Relaxed structures: I41/a CaMoO4(101) on Fddd SrN6(113)

2 cells of CaMoO4(101) on 1 of SrN6(113), with [1-1-1] along [1-10]; the film is strained by +4.2% and −3.6% in the plane and +0.1% along its normal. The learned potential PET-MAD placed the film on the substrate, for up to three pairs of terminations. DFT then relaxed up to 6 Å on each side of the interface, with the rest of the substrate held and the rest of the film rigid, and the same atoms of each slab alone.

The interface (16 Ca, 16 Mo, 72 N, 64 O and 12 Sr atoms), relaxed in r2SCAN+rVV10:
180
Lattice="6.5397 0 0 -2.2655 9.9646 0 0 0 50.4" pbc="T T F"
N 0.216 3.178 6.738
N 4.548 2.388 6.813
N 5.663 2.799 6.78
N 0.49 7.756 7.051
N 3.611 7.784 7.169
Sr 2.026 9.799 7.471
N 3.91 6.765 7.635
N 0.726 6.812 7.69
Sr 2.47 3.728 8.044
N 4.214 5.72 8.1
N 2.081 1.016 8.18
N 0.951 5.865 8.358
N 0.987 0.726 8.469
N -0.107 0.471 8.79
N 1.643 8.819 9.855
N 4.099 3.245 10.082
N 0.849 3.28 10.14
N 0.552 8.447 10.058
N -0.536 8.061 10.234
Sr -0.814 5.382 10.325
N 1.081 2.347 10.804
N 4.338 2.351 10.799
Sr 3.859 9.281 11.245
N 1.312 1.39 11.438
N 3.517 6.592 11.352
N 4.581 1.479 11.538
N 2.429 6.24 11.6
N 1.332 5.903 11.861
N 5.371 4.381 12.91
N 4.274 4.045 13.171
N -1.108 8.872 13.305
N 2.162 8.852 13.276
N 3.177 3.689 13.406
Sr 2.849 1.006 13.565
N -0.841 7.931 13.959
N 2.429 7.93 13.958
Sr 1.004 4.891 14.351
N 0.677 2.208 14.511
N -0.573 7.009 14.64
N 2.697 6.989 14.612
N -0.42 1.851 14.745
N 5.022 1.515 15.007
N 0.256 9.958 16.055
N -0.841 9.621 16.317
N -0.688 4.464 16.422
N 2.582 4.484 16.451
N -1.938 9.265 16.551
Sr 4.274 6.582 16.711
N -0.42 3.542 17.103
N 2.849 3.543 17.104
Sr 4.695 0.503 17.497
N 2.102 7.784 17.657
N -0.153 2.601 17.757
N 3.117 2.621 17.786
N 1.004 7.428 17.891
N -0.093 7.092 18.153
N 3.947 5.57 19.201
N 2.929 0.043 19.524
N 2.872 5.219 19.499
N 6.196 0.181 19.654
N 1.792 4.853 19.777
Sr 1.422 2.184 19.921
N 0.983 9.12 20.218
N 4.242 9.166 20.219
Sr -0.413 6.073 20.595
N 5.734 3.361 20.717
N 4.551 8.2 20.8
N 1.299 8.207 20.881
N 4.694 2.923 21.029
N 3.652 2.51 21.374
N 1.035 1.282 22.518
N 4.32 5.52 22.515
N 1.077 5.867 22.766
Sr 2.978 7.717 22.889
N 0.033 0.904 22.996
N 4.748 4.658 23.181
N 1.416 4.978 23.448
N 5.575 0.505 23.47
N 5.181 3.757 23.791
N -1.188 8.142 23.76
N -0.139 8.594 23.841
N 0.952 9.07 23.932
Sr 3.163 1.893 24.065
N 1.754 4.111 24.156
O 2.936 6.804 25.574
O 1.028 1.742 25.69
Ca -0.094 3.928 25.921
Ca 2.011 8.913 26.122
O 4.174 4.284 26.263
O 3.811 1.41 26.53
O -0.184 9.216 26.474
O -0.603 6.363 26.599
Mo 3.16 5.569 26.865
Mo 1.065 0.552 27.011
O 1.629 4.721 27.227
O 3.76 9.717 27.27
O -0.505 2.56 27.812
O 1.616 7.52 27.887
Mo 4.395 1.92 28.133
Mo -0.041 6.881 28.165
O 3.848 6.145 28.417
O 1.726 1.183 28.548
O 3.505 3.253 28.877
O -0.936 8.218 28.939
O 4.341 0.506 29.218
Ca 1.191 3.412 29.348
O -0.069 5.464 29.264
Ca 3.324 8.354 29.368
O 5.702 2.7 30.53
Ca 4.503 4.85 30.469
Ca 0.098 9.82 30.489
O 1.312 7.701 30.561
O 0.067 0.023 30.948
O 2.204 5.005 30.948
O 1.835 2.176 31.312
O 3.972 7.158 31.312
Mo 5.674 1.337 31.679
Mo 1.271 6.319 31.679
O 4.074 0.617 32.017
O -0.329 5.599 32.017
O 4.091 3.454 32.533
O -0.311 8.437 32.533
Mo 2.492 2.73 32.869
Mo 4.63 7.712 32.869
O -0.212 1.888 33.238
O 1.925 6.87 33.238
O 1.559 4.041 33.604
O 3.696 9.024 33.604
O 2.44 1.37 34.024
O 4.577 6.353 34.024
Ca -0.743 4.235 34.051
Ca 1.394 9.217 34.051
Ca 0.452 0.702 35.228
Ca 2.589 5.685 35.228
O 3.812 3.57 35.258
O -0.59 8.552 35.258
O 4.69 0.896 35.681
O 0.287 5.878 35.681
O -0.081 3.049 36.046
O 2.056 8.031 36.046
Mo 3.758 2.209 36.412
Mo -0.645 7.191 36.412
O 2.158 1.489 36.751
O 4.295 6.471 36.751
O 2.175 4.327 37.266
O 4.312 9.309 37.266
Mo 0.576 3.603 37.603
Mo 2.713 8.585 37.603
O 4.411 2.761 37.972
O 0.009 7.743 37.972
O -0.357 4.914 38.337
O 1.78 9.896 38.337
O 0.548 2.227 38.731
O 2.685 7.209 38.731
Ca 1.752 0.09 38.817
Ca 3.889 5.072 38.817
Ca 5.059 1.546 39.925
Ca 0.656 6.528 39.925
O 1.9 4.446 40.026
O 4.037 9.428 40.026
O 2.787 1.661 40.403
O 4.924 6.643 40.403
O 4.504 3.779 40.871
O 0.101 8.761 40.871
Mo 1.88 3.017 41.107
Mo 4.017 8 41.107
O 0.26 2.305 41.394
O 2.397 7.287 41.394
O 4.597 0.199 42.105
O 0.194 5.181 42.105
Mo 5.19 4.336 42.438
Mo 0.788 9.318 42.438
O 2.422 3.538 42.686
O 4.559 8.521 42.686
O 2.07 0.579 43.221
Ca -0.13 0.956 43.18
O 4.207 5.561 43.221
Ca 2.007 5.939 43.18
O 5.459 3.05 43.61
O 1.057 8.032 43.61

The strained slab of I41/a CaMoO4(101) alone (16 Ca, 16 Mo and 64 O atoms), relaxed in r2SCAN+rVV10:
96
Lattice="6.5397 0 0 -2.2655 9.9646 0 0 0 32" pbc="T T F"
O 0.78 1.86 7.037
O 2.917 6.842 7.037
O 4.169 4.337 7.448
O -0.234 9.319 7.448
Ca -0.173 3.954 7.451
Ca 1.965 8.936 7.451
O 3.812 1.385 7.965
O -0.59 6.367 7.965
Mo 1.04 0.58 8.22
Mo 3.177 5.562 8.22
O 1.63 4.717 8.546
O 3.767 9.7 8.546
O -0.557 2.61 9.247
O 1.58 7.592 9.247
Mo 4.362 1.896 9.54
Mo -0.041 6.878 9.54
O 1.722 1.132 9.786
O 3.86 6.114 9.786
O 3.45 3.253 10.238
O -0.952 8.236 10.238
O 4.338 0.468 10.623
O -0.065 5.45 10.623
Ca 1.177 3.368 10.718
Ca 3.314 8.351 10.718
Ca 4.483 4.821 11.826
Ca 0.08 9.803 11.826
O 5.684 2.686 11.907
O 1.281 7.668 11.907
O 2.186 4.979 12.306
O -2.216 9.961 12.306
O 1.818 2.15 12.671
O 3.955 7.132 12.671
Mo 5.657 1.31 13.037
Mo 1.254 6.292 13.037
O 4.057 0.59 13.376
O -0.346 5.572 13.376
O 4.074 3.428 13.891
O -0.329 8.41 13.891
Mo 2.475 2.704 14.228
Mo 4.612 7.686 14.228
O -0.229 1.861 14.597
O 1.908 6.844 14.597
O 1.542 4.015 14.963
O 3.679 8.997 14.963
O 2.423 1.344 15.382
Ca -0.76 4.208 15.41
O 4.56 6.326 15.382
Ca 1.377 9.191 15.41
Ca 0.435 0.676 16.587
O 3.795 3.543 16.616
Ca 2.572 5.658 16.587
O -0.608 8.525 16.616
O 4.673 0.869 17.04
O 0.27 5.852 17.04
O -0.099 3.022 17.405
O 2.038 8.004 17.405
Mo 3.74 2.183 17.771
Mo -0.663 7.165 17.771
O 2.14 1.463 18.109
O 4.277 6.445 18.109
O 2.157 4.301 18.625
O 4.294 9.283 18.625
Mo 0.558 3.576 18.961
Mo 2.696 8.558 18.961
O 4.394 2.734 19.331
O -0.009 7.716 19.331
O -0.375 4.887 19.696
O 1.762 9.87 19.696
O 0.53 2.2 20.089
O 2.667 7.182 20.089
Ca 1.735 0.063 20.176
Ca 3.872 5.045 20.176
Ca 5.041 1.519 21.283
Ca 0.638 6.501 21.283
O 1.882 4.419 21.385
O 4.019 9.402 21.385
O 2.77 1.635 21.762
O 4.907 6.617 21.762
O 4.486 3.753 22.23
O 0.083 8.735 22.23
Mo 1.863 2.991 22.466
Mo 4 7.973 22.466
O 0.243 2.279 22.753
O 2.38 7.261 22.753
O 4.58 0.172 23.463
O 0.177 5.155 23.463
Mo 5.173 4.309 23.797
Mo 0.77 9.291 23.797
O 2.405 3.512 24.045
O 4.542 8.494 24.045
Ca -0.148 0.93 24.539
Ca 1.989 5.912 24.539
O 2.052 0.552 24.58
O 4.189 5.534 24.58
O 5.442 3.023 24.969
O 1.039 8.005 24.969
